Relaxed surfaces of Hg2MoSeO6 (Pbcm)

Miller indices refer to the conventional cell with roughly a = 6.5 Å, b = 13.4 Å, c = 7.2 Å. A slab's termination, or an adsorbate's site, needn't be the most stable one. Unless it was free, the lattice is the bulk crystal's, which may come from another functional.

A (011) slab (16 Hg, 8 Mo, 48 O and 8 Se atoms), relaxed in r2SCAN:
80
Lattice="6.5494 0 0 0 15.2234 0 0 0 28.2917" pbc="T T F"
O 3.925 4.053 7.247
Se 2.546 4.674 7.824
O 1.296 0.576 8.275
O 2.226 13.212 8.281
O 3.032 6.226 8.552
O 5.797 7.761 8.638
Hg 3.88 11.909 8.679
Hg 6.24 11.084 9.136
O 2.323 3.667 9.272
O 3.388 8.716 9.265
Mo 1.671 14.519 9.375
Hg 0.334 2.529 9.47
Mo 4.593 6.926 9.482
O 1.742 10.661 9.602
Hg 4.353 2.87 9.704
O 5.313 5.383 9.778
O 0.215 13.893 10.068
Se 2.142 9.141 10.312
O 3.389 13.999 10.396
O 1.849 0.83 10.8
O 4.413 7.359 11.327
O 5.86 9.773 11.373
O 3.026 9.679 11.68
Se 4.352 14.571 11.706
O 3.283 2.577 12.286
Hg 0.274 5.158 12.34
Hg 2.691 5.969 12.285
O 4.751 13.014 12.328
O 0.452 2.542 12.402
Mo 4.94 8.901 12.537
Mo 1.514 1.189 12.572
Hg 0.31 12.483 12.603
O 4.735 4.69 12.655
Hg 2.762 11.836 12.912
O 3.205 14.993 12.88
O 0.431 15.137 13.01
O 6.139 8 13.367
Se 4.256 3.257 13.496
O 3.436 7.783 13.785
O 4.528 10.278 13.767
O 2.022 1.556 14.525
O 3.113 4.051 14.507
Se 2.294 8.577 14.796
O 0.41 3.834 14.924
O 6.119 11.92 15.282
O 3.345 12.064 15.412
Hg 3.787 15.221 15.38
O 1.815 7.143 15.637
Mo 5.035 10.645 15.72
Hg 6.239 14.574 15.689
Mo 1.609 2.933 15.754
O 6.098 9.292 15.89
Hg 3.858 5.865 16.006
Hg 6.275 6.676 15.952
O 3.267 9.256 16.006
O 1.798 14.044 15.963
O 3.523 2.155 16.611
Se 2.197 12.487 16.586
O 0.689 2.061 16.919
O 2.136 4.474 16.965
O 4.701 11.004 17.491
O 3.161 13.058 17.896
Se 4.407 2.692 17.979
O 6.334 13.164 18.223
O 1.236 6.451 18.514
Hg 2.196 8.964 18.588
O 4.807 1.172 18.69
Mo 1.956 4.908 18.81
Hg 6.216 9.305 18.821
Mo 4.879 12.539 18.916
O 3.161 3.117 19.027
O 4.226 8.166 19.02
Hg 0.309 0.75 19.155
Hg 2.669 15.148 19.613
O 0.753 4.073 19.654
O 3.518 5.607 19.74
O 5.254 11.258 20.017
O 4.323 13.846 20.011
Se 4.003 7.16 20.467
O 2.624 7.781 21.044

A (100) slab (16 Hg, 8 Mo, 48 O and 8 Se atoms), relaxed in r2SCAN:
80
Lattice="7.1835 0 0 0 13.422 0 0 0 27.1107" pbc="T T F"
O 3.997 8.8 7.324
O 6.779 8.8 7.324
O 0.405 11.333 7.324
O 3.187 11.333 7.324
Hg 5.388 7.018 7.824
Hg 1.796 13.115 7.824
Mo 0 10.067 8.424
Mo 3.592 10.067 8.424
O 5.388 0.337 8.896
O 1.796 6.375 8.896
O 1.796 9.499 8.881
O 5.388 10.634 8.881
Se 5.388 1.947 9.332
Se 1.796 4.764 9.332
Hg 1.796 1.246 9.835
Hg 5.388 5.465 9.835
O 4.049 8.661 10.118
O 6.726 8.661 10.118
O 0.458 11.472 10.118
O 3.134 11.472 10.118
O 4.061 2.012 10.428
O 6.714 2.012 10.428
O 0.469 4.699 10.428
O 3.122 4.699 10.428
Hg 1.796 7.598 10.816
Hg 5.388 12.535 10.816
Se 5.388 8.724 11.187
Se 1.796 11.409 11.187
O 1.796 2.707 11.686
O 5.388 4.004 11.686
O 5.388 7.08 11.691
O 1.796 13.053 11.691
Mo 0 3.356 12.134
Mo 3.592 3.356 12.134
O 3.991 2.084 13.213
O 6.784 2.084 13.213
O 0.4 4.627 13.213
O 3.192 4.627 13.213
Hg 1.796 6.97 13.305
Hg 5.388 13.163 13.305
Hg 1.796 0.259 13.806
Hg 5.388 6.452 13.806
O 3.991 8.795 13.898
O 6.784 8.795 13.898
O 0.4 11.338 13.898
O 3.192 11.338 13.898
Mo 0 10.067 14.976
Mo 3.592 10.067 14.976
O 5.388 0.369 15.42
O 1.796 6.342 15.42
O 1.796 9.418 15.425
O 5.388 10.715 15.425
Se 5.388 2.013 15.923
Se 1.796 4.698 15.923
Hg 1.796 0.887 16.295
Hg 5.388 5.824 16.295
O 4.061 8.723 16.682
O 6.714 8.723 16.682
O 0.469 11.41 16.682
O 3.122 11.41 16.682
O 4.049 1.95 16.993
O 6.726 1.95 16.993
O 0.458 4.761 16.993
O 3.134 4.761 16.993
Hg 1.796 7.957 17.275
Hg 5.388 12.176 17.275
Se 5.388 8.658 17.779
Se 1.796 11.475 17.779
O 1.796 2.788 18.229
O 5.388 3.923 18.229
O 5.388 7.048 18.215
O 1.796 13.086 18.215
Mo 0 3.356 18.686
Mo 3.592 3.356 18.686
Hg 5.388 0.307 19.287
Hg 1.796 6.404 19.287
O 3.997 2.089 19.786
O 6.779 2.089 19.786
O 0.405 4.622 19.786
O 3.187 4.622 19.786

A (120) slab (24 Hg, 12 Mo, 72 O and 12 Se atoms), relaxed in r2SCAN:
120
Lattice="7.1835 0 0 0 18.7545 0 0 0 28.5978" pbc="T T F"
O 6.524 11.305 6.968
Se 1.591 15.431 7.217
O 0.225 14.448 7.697
O 1.727 12.302 7.809
O 2.911 14.588 7.914
Hg 5.128 15.638 8.044
O 2.59 4.906 8.114
Mo 7.036 12.472 8.072
O 5.141 13.374 8.104
O 0.036 5.665 8.2
O 1.435 16.752 8.206
Hg 5.644 18.102 8.25
O 3.951 10.946 8.354
Hg 3.216 8.49 8.546
Mo 3.448 12.568 8.55
Hg 0.742 7.741 8.726
Se 1.096 4.57 8.914
O 5.506 8.511 8.896
O 3.901 0.861 9.044
O 6.659 1.066 9.094
Hg 4.164 4.987 9.515
O 6.912 11.875 9.669
O 3.241 12.77 10.238
O 1.392 5.427 10.404
Se 5.539 9.132 10.496
Hg 1.577 16.473 10.486
O 1.638 0.334 10.579
Mo 3.42 1.059 10.684
O 3.055 2.738 10.725
Mo 7.037 1.121 10.821
O 5.244 15.374 10.789
O 6.548 17.624 10.795
O 3.884 17.588 10.866
O 0.225 2.769 11.019
O 6.93 8.292 11.018
O 4.207 8.245 11.118
Hg 5.781 5.316 11.436
O 5.23 1.155 11.469
Se 5.234 16.882 11.623
Hg 5.41 13.574 11.973
Hg 1.779 14.391 11.977
Se 1.874 10.924 12.158
Hg 1.849 4.473 12.328
O 1.941 7.929 12.628
O 0.295 0.718 12.849
O 2.992 0.868 12.832
O 3.238 10.275 12.909
O 6.9 6.379 13.009
O 0.588 10.179 13.021
O 1.798 12.437 12.994
O 4.1 6.419 13.217
Mo 0.179 8.067 13.238
Mo 3.751 8.094 13.25
O 5.563 8.856 13.312
Hg 5.543 11.385 13.277
O 5.574 3.659 13.529
Se 1.699 0.058 13.623
O 3.787 14.962 13.667
O 6.801 15.222 13.665
Hg 5.246 1.396 14.051
Hg 2.005 3.191 14.549
O 0.454 8.12 14.931
O 3.464 8.378 14.938
Se 5.554 4.529 14.977
O 1.677 0.928 15.072
Hg 1.718 11.959 15.322
O 1.692 14.487 15.289
Mo 3.515 15.252 15.355
Mo 7.086 15.273 15.357
O 3.156 16.926 15.383
O 5.458 10.905 15.604
O 6.668 13.163 15.576
O 0.356 16.963 15.588
O 4.018 13.068 15.697
O 4.26 3.721 15.769
O 6.957 3.869 15.751
O 5.318 15.414 15.971
Hg 5.404 0.112 16.271
Se 5.385 12.418 16.442
Hg 5.479 8.953 16.622
Hg 1.844 9.769 16.624
Se 2.018 6.461 16.976
O 2.022 3.433 17.132
Hg 1.472 18.033 17.159
O 3.047 15.102 17.48
O 7.027 1.82 17.583
O 0.325 15.05 17.583
O 3.368 5.756 17.733
Mo 0.212 3.468 17.78
O 0.704 5.719 17.803
O 2.007 7.969 17.809
O 4.198 1.85 17.876
Mo 3.829 3.528 17.915
O 5.614 4.256 18.021
Hg 5.674 6.868 18.11
Se 1.718 14.212 18.104
O 5.857 17.913 18.197
O 4.013 10.576 18.362
O 0.344 11.472 18.931
Hg 3.083 18.354 19.086
O 0.595 3.524 19.507
O 3.352 3.729 19.555
Se 6.15 0.018 19.685
O 1.751 14.833 19.704
Hg 6.516 15.604 19.87
Mo 3.806 10.776 20.05
Hg 4.043 14.852 20.055
O 3.302 12.398 20.248
Hg 1.607 5.243 20.349
O 5.815 6.594 20.392
O 0.032 17.683 20.4
O 2.113 9.97 20.495
Mo 0.219 10.873 20.528
O 4.659 18.431 20.487
Hg 2.124 7.707 20.554
O 4.341 8.759 20.687
O 5.527 11.043 20.788
O 7.027 8.897 20.901
Se 5.662 7.914 21.381
O 0.73 12.04 21.632

A (010) slab (8 Hg, 4 Mo, 24 O and 4 Se atoms), relaxed in r2SCAN with the first 13 atoms held:
40
Lattice="6.5494 0 0 0 7.1835 0 0 0 27.9483" pbc="T T F"
Hg 0.284 5.388 11.667
Hg 6.265 1.796 12.187
O 4.725 5.388 12.271
Hg 3.801 1.796 12.865
O 3.217 4.058 13.905
Se 4.281 5.388 13.947
O 3.217 6.717 13.905
O 0.431 3.968 14.001
O 0.431 6.807 14.001
O 1.964 1.796 14.663
Mo 1.513 0 15.282
Mo 1.513 3.592 15.282
O 1.964 5.388 15.901
O 5.643 4.079 7.224
O 5.643 6.697 7.224
O 4.662 1.796 8.156
Mo 5.015 0.011 8.699
Mo 5.015 3.581 8.699
O 4.348 5.388 9.202
O 6.335 0.213 9.792
O 3.249 0.451 9.836
Se 2.183 1.796 9.832
O 3.249 3.14 9.836
O 6.335 3.379 9.792
Hg 2.696 5.388 10.887
O 1.824 1.796 11.523
O 0.427 0.385 16.565
O 0.427 3.207 16.565
O 3.199 0.463 16.685
Se 4.251 1.796 16.665
O 3.199 3.128 16.685
Hg 3.875 5.388 17.833
Hg 6.403 5.388 18.194
O 4.68 1.796 18.353
Hg 0.268 1.796 18.87
O 1.884 5.388 18.867
Hg 2.721 1.796 19.663
O 3.429 4.058 20.521
O 3.429 6.717 20.521
Se 2.413 5.388 20.598
